Relaxed surfaces of CsAl2FI6 (Pa-3)

Miller indices refer to the conventional cell with roughly a = 12.2 Å. A slab's termination, or an adsorbate's site, needn't be the most stable one. Unless it was free, the lattice is the bulk crystal's, which may come from another functional.

A (110) slab (16 Al, 8 Cs, 8 F and 48 I atoms), relaxed in r2SCAN with the first 52 atoms held:
80
Lattice="12.3739 0 0 0 17.4994 0 0 0 36.2865" pbc="T T F"
I 11.817 4.589 12.565
I 8.736 15.517 12.775
Al 7.22 0 13.042
I 8.433 2.197 12.99
I 8.736 7.555 13.563
I 3.941 10.158 13.778
I 10.128 11.716 13.759
I 2.549 14.319 13.973
I 2.246 2.178 14.547
Al 1.033 4.375 14.495
I 2.549 6.357 14.762
I 5.63 17.285 14.972
I 11.817 16.516 15.741
F 0 4.375 15.956
Cs 6.187 4.375 15.956
Al 11.341 11.664 15.956
F 0 13.125 15.956
Cs 6.187 13.125 15.956
Al 1.033 14.585 15.956
I 0.557 9.734 16.17
I 6.744 8.964 16.94
I 9.825 2.392 17.15
Al 11.341 4.375 17.417
I 10.128 6.572 17.364
I 9.825 11.93 17.938
I 8.433 16.091 18.134
I 2.246 14.533 18.153
I 3.638 1.194 18.348
I 3.941 6.553 18.922
Al 5.154 8.75 18.87
I 3.638 10.732 19.136
I 0.557 4.16 19.347
I 6.744 3.391 20.116
Cs 0 0 20.331
F 6.187 0 20.331
Al 5.154 1.461 20.331
Cs 0 8.75 20.331
F 6.187 8.75 20.331
Al 7.22 16.039 20.331
I 5.63 14.108 20.545
I 11.817 13.339 21.315
I 8.736 6.767 21.525
I 8.433 10.946 21.739
Al 7.22 8.75 21.792
I 8.736 16.305 22.313
I 3.941 1.409 22.527
I 10.128 2.966 22.509
I 2.549 5.569 22.723
Al 1.033 13.125 23.245
I 2.246 10.928 23.297
I 2.549 15.107 23.511
I 5.63 8.535 23.722
I 6.849 0.287 8.319
I 8.9 8.047 9.456
I 3.467 9.665 9.702
Al 5.149 0.096 10.12
I 3.752 15.49 10.11
I 3.649 2.098 10.471
I 5.899 5.54 11.258
I 6.503 12.288 11.297
Al 7.414 7.519 11.406
F 6.284 8.905 11.549
Al 5.098 10.239 11.528
F 6.128 17.486 11.631
Cs 0.666 17.306 11.897
Cs 0.173 8.626 12.28
Cs 6.36 4.499 24.007
Cs 6.853 13.318 24.39
F 0.097 4.219 24.738
F 12.315 13.138 24.656
Al 11.285 2.885 24.759
Al 1.227 5.605 24.881
I 0.316 0.836 24.989
I 12.086 7.585 25.029
I 9.836 11.026 25.815
Al 11.336 13.029 26.167
I 9.939 15.134 26.176
I 9.654 3.46 26.584
I 2.713 5.077 26.831
I 0.662 12.837 27.967

A (211) slab (24 Al, 12 Cs, 12 F and 72 I atoms), relaxed in r2SCAN with the first 81 atoms held:
120
Lattice="17.4994 0 0 0 21.4323 0 0 0 35.3375" pbc="T T F"
I 11.142 20.307 12.684
Al 7.289 2.976 12.975
I 14.533 11.213 13.242
I 7.341 0.482 13.252
I 12.141 3.075 13.487
I 13.339 15.413 13.705
F 0 3.572 13.818
F 8.75 3.572 13.818
Cs 0 14.288 13.818
Cs 8.75 14.288 13.818
I 4.16 13.163 13.931
I 5.359 4.069 14.149
I 10.158 6.663 14.384
I 2.966 17.364 14.395
Al 10.211 4.168 14.662
I 6.357 8.269 14.952
I 0.214 0.482 15.321
I 2.178 8.269 15.323
I 14.319 7.626 15.407
Al 0 2.976 15.505
Al 14.585 10.12 15.501
I 16.305 18.007 15.644
I 9.734 10.569 15.765
I 6.767 17.364 16.099
I 10.946 17.714 16.222
Cs 4.375 0 16.344
Cs 13.125 0 16.344
Al 4.375 8.927 16.344
F 4.375 10.716 16.344
F 13.125 10.716 16.344
Al 4.375 12.505 16.344
I 15.303 3.719 16.465
I 1.982 4.069 16.589
I 16.516 10.863 16.923
I 9.944 3.425 17.044
Al 11.664 11.313 17.187
Al 8.75 18.457 17.183
I 11.93 13.807 17.281
I 6.572 13.163 17.365
I 8.535 20.951 17.367
I 2.392 13.163 17.736
Al 16.039 17.264 18.026
I 5.783 4.069 18.293
I 16.091 14.77 18.304
I 3.391 17.364 18.539
I 4.589 8.269 18.757
Cs 0 7.144 18.87
Cs 8.75 7.144 18.87
F 0 17.86 18.87
F 8.75 17.86 18.87
I 12.91 6.019 18.983
I 14.108 18.357 19.201
I 11.716 10.219 19.446
I 1.409 20.951 19.436
Al 1.461 18.457 19.713
I 15.107 1.125 20.004
I 10.928 1.125 20.375
I 8.964 14.77 20.373
I 5.569 0.482 20.459
Al 5.836 2.976 20.552
Al 8.75 17.264 20.557
I 7.555 10.863 20.695
I 0.984 3.425 20.817
I 15.517 10.219 21.15
I 2.197 10.569 21.274
Al 13.125 1.783 21.396
F 4.375 3.572 21.396
F 13.125 3.572 21.396
Al 13.125 5.361 21.396
Cs 4.375 14.288 21.396
Cs 13.125 14.288 21.396
I 6.553 18.007 21.517
I 10.732 18.357 21.641
I 7.766 3.719 21.974
I 1.194 17.714 22.096
Al 2.914 4.168 22.239
Al 0 11.313 22.235
I 3.181 6.663 22.333
I 15.321 6.019 22.416
I 17.285 13.807 22.419
I 11.142 6.019 22.788
I 6.03 17.99 8.331
I 12.219 19.899 8.697
Cs 8.495 20.9 9.738
I 14.921 15.309 9.819
I 6.385 14.281 10.385
I 10.785 14.757 10.432
Al 6.181 16.775 10.525
I 7.74 3.569 10.562
I 1.342 16.565 10.654
I 15.476 2.985 11.105
F 12.617 17.56 11.144
Al 12.855 19.334 11.077
I 2.196 3.097 11.204
Al 12.934 15.794 11.249
F 4.641 17.066 11.37
I 3.383 20.264 11.419
I 15.207 19.75 11.765
Cs 13.552 6.324 11.912
Al 3.103 17.831 11.921
Al 0.069 4.021 12.081
I 17.397 6.545 12.127
I 7.907 17.811 12.056
Cs 8.489 21.376 23.015
Al 7.383 10.502 23.189
I 12.147 10.972 23.233
I 13.152 1.175 23.832
I 7.559 8.099 23.84
F 17.477 10.72 23.912
F 8.836 11.301 23.892
I 5.518 11.812 24.262
I 3.088 2.987 24.445
Al 10.306 11.796 24.763
I 10.26 14.301 24.823
Cs 13.49 8.104 25.373
Al 17.408 10.452 25.69
I 17.368 7.933 25.854
I 15.194 11.479 26.351
I 1.912 11.587 26.618
I 10.314 10.561 26.94
